Relaxed surfaces of Ba3Sn2 (R-3)

Miller indices refer to the conventional cell with roughly a = 10.6 Å, c = 19.8 Å. A slab's termination, or an adsorbate's site, needn't be the most stable one. Unless it was free, the lattice is the bulk crystal's, which may come from another functional.

A (0001) slab (36 Ba and 24 Sn atoms, net moment 3.1 μB), relaxed in r2SCAN:
60
Lattice="10.9611 0 0 0 18.9852 0 0 0 28.8871" pbc="T T F"
Ba 10.904 0.001 8.019
Ba 4.267 6.073 9.401
Ba 3.139 12.302 9.37
Ba 9.301 10.102 9.455
Ba 3.898 0.835 9.585
Ba 8.275 3.135 9.625
Ba 9.591 15.119 9.591
Sn 2.012 16.822 9.827
Sn 0.836 2.819 9.871
Sn 6.595 12.586 9.929
Sn 8.014 18.342 9.851
Sn 7.644 7.063 9.969
Sn 2.316 8.884 9.956
Ba 5.442 15.906 10.302
Ba 0.059 6.242 10.388
Ba 5.506 9.519 11.497
Ba 10.954 18.968 11.891
Sn 3.001 7.118 12.438
Sn 8.806 8.498 12.431
Sn 4.716 12.889 12.367
Sn 8.415 16.578 12.414
Sn 3.362 18.035 12.43
Sn 10.101 3.368 12.474
Ba 2.641 3.446 12.93
Ba 1.722 14.938 12.888
Ba 6.687 0.598 12.956
Ba 6.996 5.517 13.041
Ba 1.18 10.136 13.005
Ba 8.209 12.879 13.02
Ba 10.943 6.359 14.448
Ba 5.499 15.79 14.439
Ba 9.445 16.633 15.846
Ba 9.755 2.566 15.931
Ba 8.233 9.27 15.867
Ba 4.3 12.014 15.882
Ba 3.759 7.212 15.999
Ba 2.84 18.703 15.957
Sn 2.48 15.031 16.449
Sn 6.34 18.781 16.413
Sn 2.118 4.114 16.457
Sn 8.027 5.572 16.473
Sn 0.764 9.26 16.52
Sn 7.636 13.651 16.456
Ba 5.488 3.181 16.997
Ba 10.936 12.63 17.39
Ba 5.421 15.908 18.499
Ba 0.039 6.244 18.585
Sn 3.164 13.266 18.931
Sn 8.797 15.087 18.918
Sn 4.644 0.345 19.016
Sn 8.427 3.807 19.036
Sn 9.847 9.564 18.958
Sn 3.468 5.327 19.06
Ba 8.166 0.03 19.262
Ba 1.582 2.329 19.302
Ba 6.851 7.03 19.296
Ba 7.14 12.048 19.432
Ba 2.341 9.848 19.517
Ba 1.214 16.077 19.486
Ba 5.538 3.164 20.869

A (0001) slab (18 Ba and 12 Sn atoms, net moment 0.7 μB), relaxed in r2SCAN with the first 11 atoms held:
30
Lattice="10.9611 0 0 -5.4806 9.4926 0 0 0 27.405" pbc="T T F"
Ba 8.15 0.22 11.479
Ba 1.596 2.324 11.479
Ba 6.695 6.949 11.479
Ba 5.481 3.164 12.961
Ba -1.596 4.004 14.444
Ba 2.811 6.108 14.444
Ba -1.215 8.872 14.444
Sn 7.618 0.936 14.972
Sn 2.482 2.427 14.972
Sn 6.342 6.13 14.972
Ba 0 0 15.575
Ba -1.262 2.766 7.961
Ba 3.716 7.017 7.961
Ba -2.454 9.202 7.961
Sn 2.117 3.951 8.446
Sn -3.118 5.683 8.446
Sn 1 9.351 8.446
Ba 5.481 3.164 8.871
Ba 0 6.328 10.052
Sn 4.654 0.194 10.954
Sn 8.467 3.933 10.954
Sn 3.321 5.366 10.954
Ba 5.481 3.164 17.054
Sn 2.95 0.654 17.585
Sn 8.919 2.228 17.585
Sn 4.572 6.611 17.585
Ba 1.364 3.828 17.84
Ba -2.847 6.398 17.84
Ba 1.483 8.759 17.84
Ba 0 0 19.394

A (02-21) slab (27 Ba and 18 Sn atoms, net moment 2.4 μB), relaxed in r2SCAN with the first 20 atoms held:
45
Lattice="10.9611 0 0 -5.4806 13.4641 0 0 0 30.5767" pbc="T T F"
Ba 4.266 4.475 12.395
Ba 3.885 11.178 12.513
Ba 0 9.54 12.982
Ba 7.076 7.902 13.45
Ba 1.215 1.142 13.568
Ba 0 13.36 13.905
Sn -2.999 11.321 14.17
Sn 8.824 0.263 14.957
Ba 8.291 3.825 15.082
Sn 0.861 4.344 15.185
Sn -0.861 6.89 15.392
Ba 2.67 7.408 15.495
Sn 2.138 10.971 15.62
Sn -2.482 13.376 16.406
Ba 5.481 11.337 16.671
Ba -1.215 10.092 17.008
Ba 3.885 3.331 17.127
Ba 0 1.693 17.595
Ba 7.076 0.055 18.063
Ba 6.695 6.758 18.182
Ba -0.809 5.453 8.341
Ba 4.983 3.561 8.53
Ba 1.133 9.196 9.115
Ba 5.557 7.689 9.271
Sn 2.536 5.884 9.447
Sn -2.081 8.022 10.253
Ba -2.699 11.671 10.584
Sn 0.739 12.309 10.558
Sn 7.617 5.184 10.722
Sn 4.519 1.27 10.926
Ba 8.093 1.659 11.263
Sn 3.112 7.844 11.75
Ba 0.06 5.688 12.099
Ba -0.104 5.5 18.393
Sn 7.783 3.394 18.813
Sn 3.196 6.072 19.492
Ba 3.041 9.522 19.501
Sn 6.53 10.097 19.667
Sn 4.853 12.453 20.028
Ba -2.702 13.169 20.018
Sn 2.116 3.254 20.259
Sn 8.531 5.354 21.009
Ba 5.363 4.122 21.339
Ba 9.842 2.109 21.465
Ba 0.825 5.919 22.052
